Relaxed structures: Pca21 HfO2(100) on C2/c BiVO4(010)

1 cell of HfO2(100) on 1 of BiVO4(010), with [001] along [001]; the film is strained by +2.1% and +1.5% in the plane and −1.1% along its normal. The learned potential PET-MAD placed the film on the substrate, for up to three pairs of terminations. DFT then relaxed up to 6 Å on each side of the interface, with the rest of the substrate held and the rest of the film rigid, and the same atoms of each slab alone.

The interface (8 Bi, 14 Hf, 60 O and 8 V atoms), relaxed in r2SCAN+rVV10:
90
Lattice="5.1104 0 0 0.0016 5.1177 0 0 0 53.76" pbc="T T F"
O 2.017 1.145 6.654
O 0.517 3.979 6.659
V 1.276 0.001 7.596
Bi 3.841 2.563 7.63
O 5.075 0.831 8.502
O 2.606 4.291 8.482
O 2.585 1.801 9.441
O 5.09 3.321 9.434
V 1.279 2.558 10.337
Bi 3.837 5.117 10.339
O 0.594 1.327 11.283
O 1.96 3.794 11.277
O 3.12 1.288 12.385
O 4.547 3.829 12.385
Bi 1.278 0 13.302
V 3.834 2.559 13.307
O 0 1.835 14.223
O 2.557 3.282 14.223
O 2.556 0.724 15.261
O 0.001 4.394 15.261
V 3.833 0 16.177
Bi 1.278 2.559 16.182
O 4.546 1.271 17.099
O 3.121 3.847 17.099
O 1.991 1.271 18.167
O 0.566 3.847 18.167
V 1.278 0 19.089
Bi 3.834 2.559 19.084
O 0.001 0.724 20.005
O 2.556 4.394 20.005
O 2.555 1.835 21.043
O 0.001 3.282 21.043
Bi 3.833 0 21.964
V 1.278 2.559 21.959
O 0.565 1.288 22.881
O 1.992 3.83 22.881
O 3.096 1.23 23.93
O 4.578 3.838 23.882
Bi 1.29 0.024 24.804
V 3.847 2.56 24.797
O 5.097 1.871 25.734
O 2.59 3.262 25.692
O 2.5 0.639 26.931
O 4.866 4.424 26.905
Bi 1.292 2.632 27.841
V 3.774 0.086 27.895
O 4.578 1.512 28.562
O 2.901 4.129 29.054
O 0.296 3.829 29.476
O 2.195 1.586 29.718
Hf 3.97 2.647 30.376
Hf 1.433 5.064 30.658
O 4.766 0.961 31.198
O 2.689 3.674 31.67
O 0.122 3.687 31.986
O 2.21 0.98 32.384
Hf 3.989 5.059 32.958
Hf 1.425 2.655 33.268
O 4.75 1.626 33.815
O 2.702 4.036 34.292
O 0.145 4.034 34.526
O 2.182 1.639 35.006
Hf 3.986 2.651 35.54
Hf 1.435 5.044 35.867
O 4.729 0.948 36.404
O 2.707 3.666 36.91
O 0.153 3.664 37.083
O 2.175 0.949 37.587
Hf 3.992 5.044 38.123
Hf 1.432 2.65 38.453
O 4.739 1.637 38.988
O 2.705 4.041 39.492
O 0.15 4.041 39.667
O 2.182 1.639 40.174
Hf 3.986 2.651 40.708
Hf 1.435 5.044 41.035
O 4.729 0.948 41.572
O 2.699 3.671 42.02
O 0.158 3.687 42.363
O 2.229 0.973 42.742
Hf 3.96 5.078 43.322
Hf 1.45 2.628 43.64
O 4.896 1.504 44.233
O 2.762 3.928 44.551
O 0.233 3.89 45.139
O 2.429 1.469 45.341
Hf 3.986 2.566 46.029
Hf 1.503 5.056 46.199
O 0.076 1.223 46.929
O 2.788 3.839 47.112

The strained slab of Pca21 HfO2(100) alone (14 Hf and 28 O atoms), relaxed in r2SCAN+rVV10:
42
Lattice="5.1104 0 0 0.0016 5.1177 0 0 0 30.72" pbc="T T F"
O 0.229 3.849 6.545
O 2.62 1.351 6.748
Hf 4.06 2.644 7.467
Hf 1.424 0.009 7.627
O 4.97 1.097 8.315
O 2.768 3.792 8.527
O 0.18 3.749 9.099
O 2.316 1.056 9.432
Hf 4.002 5.07 10.014
Hf 1.405 2.622 10.325
O 4.776 1.612 10.905
O 2.704 4.012 11.291
O 0.134 4.031 11.626
O 2.176 1.634 12.078
Hf 3.98 2.646 12.612
Hf 1.43 5.039 12.939
O 4.723 0.943 13.476
O 2.701 3.661 13.982
O 0.147 3.659 14.155
O 2.17 0.944 14.659
Hf 3.986 5.039 15.195
Hf 1.426 2.645 15.525
O 4.733 1.632 16.06
O 2.699 4.036 16.565
O 0.144 4.036 16.739
O 2.176 1.634 17.246
Hf 3.98 2.646 17.78
Hf 1.43 5.039 18.107
O 4.723 0.943 18.644
O 2.693 3.666 19.093
O 0.152 3.682 19.435
O 2.223 0.968 19.814
Hf 3.954 5.073 20.395
Hf 1.444 2.624 20.712
O 4.89 1.499 21.305
O 2.756 3.924 21.623
O 0.227 3.885 22.212
O 2.422 1.465 22.413
Hf 3.98 2.561 23.101
Hf 1.497 5.051 23.271
O 0.07 1.218 24.001
O 2.782 3.835 24.185

The interface (8 Bi, 14 Hf, 60 O and 8 V atoms), relaxed in r2SCAN+rVV10:
90
Lattice="5.1104 0 0 0.0016 5.1177 0 0 0 53.76" pbc="T T F"
O 2.406 1.825 6.655
O 0.123 3.327 6.684
V 1.275 2.559 7.61
Bi 3.843 5.098 7.641
O 0.452 1.229 8.496
O 2.111 3.873 8.507
O 3.075 1.259 9.453
O 4.592 3.86 9.453
Bi 1.28 0.001 10.356
V 3.83 2.558 10.352
O 5.068 1.871 11.292
O 2.597 3.245 11.297
O 2.556 0.724 12.384
O 0.001 4.394 12.384
V 3.833 0 13.3
Bi 1.278 2.559 13.305
O 4.546 1.271 14.222
O 3.121 3.847 14.222
O 1.991 1.271 15.29
O 0.566 3.847 15.29
V 1.278 0 16.212
Bi 3.834 2.559 16.207
O 0.001 0.724 17.128
O 2.556 4.394 17.128
O 2.555 1.835 18.166
O 0.001 3.282 18.166
Bi 3.833 0 19.087
V 1.278 2.559 19.082
O 0.565 1.288 20.004
O 1.992 3.83 20.004
O 3.12 1.288 21.072
O 4.547 3.829 21.072
Bi 1.278 0 21.989
V 3.834 2.559 21.994
O 0 1.835 22.91
O 2.557 3.282 22.91
O 2.484 0.747 23.945
O 5.091 4.369 23.887
Bi 1.296 2.53 24.819
V 3.829 5.112 24.808
O 4.548 1.254 25.682
O 3.153 3.885 25.774
O 1.941 1.358 26.917
O 0.583 4.119 26.993
V 1.389 0.107 27.929
Bi 3.898 2.579 27.853
O 2.703 4.279 28.65
O 0.236 0.872 29.07
O 2.779 1.526 29.531
O 4.919 3.468 29.695
Hf 3.783 4.999 30.523
Hf 1.226 2.299 30.551
O 2.136 3.972 31.23
O 5.048 1.18 31.685
O 2.499 1.205 32.017
O 4.67 3.85 32.309
Hf 1.262 4.944 32.968
Hf 3.823 2.244 33.267
O 2.04 3.268 33.819
O 5.088 0.858 34.294
O 2.533 0.86 34.541
O 4.577 3.259 35.009
Hf 1.271 2.247 35.543
Hf 3.831 4.971 35.87
O 2.015 3.95 36.407
O 5.102 1.232 36.913
O 2.548 1.234 37.086
O 4.572 3.95 37.59
Hf 1.277 4.972 38.126
Hf 3.827 2.248 38.456
O 2.024 3.261 38.991
O 5.099 0.857 39.496
O 2.544 0.857 39.67
O 4.577 3.259 40.177
Hf 1.271 2.247 40.711
Hf 3.831 4.971 41.038
O 2.015 3.95 41.575
O 5.093 1.227 42.024
O 2.552 1.211 42.366
O 4.625 3.925 42.745
Hf 1.245 4.938 43.326
Hf 3.845 2.27 43.643
O 2.182 3.394 44.236
O 0.046 0.97 44.554
O 2.627 1.008 45.142
O 4.824 3.429 45.344
Hf 1.271 2.332 46.032
Hf 3.898 4.96 46.202
O 2.472 3.675 46.932
O 0.072 1.059 47.116
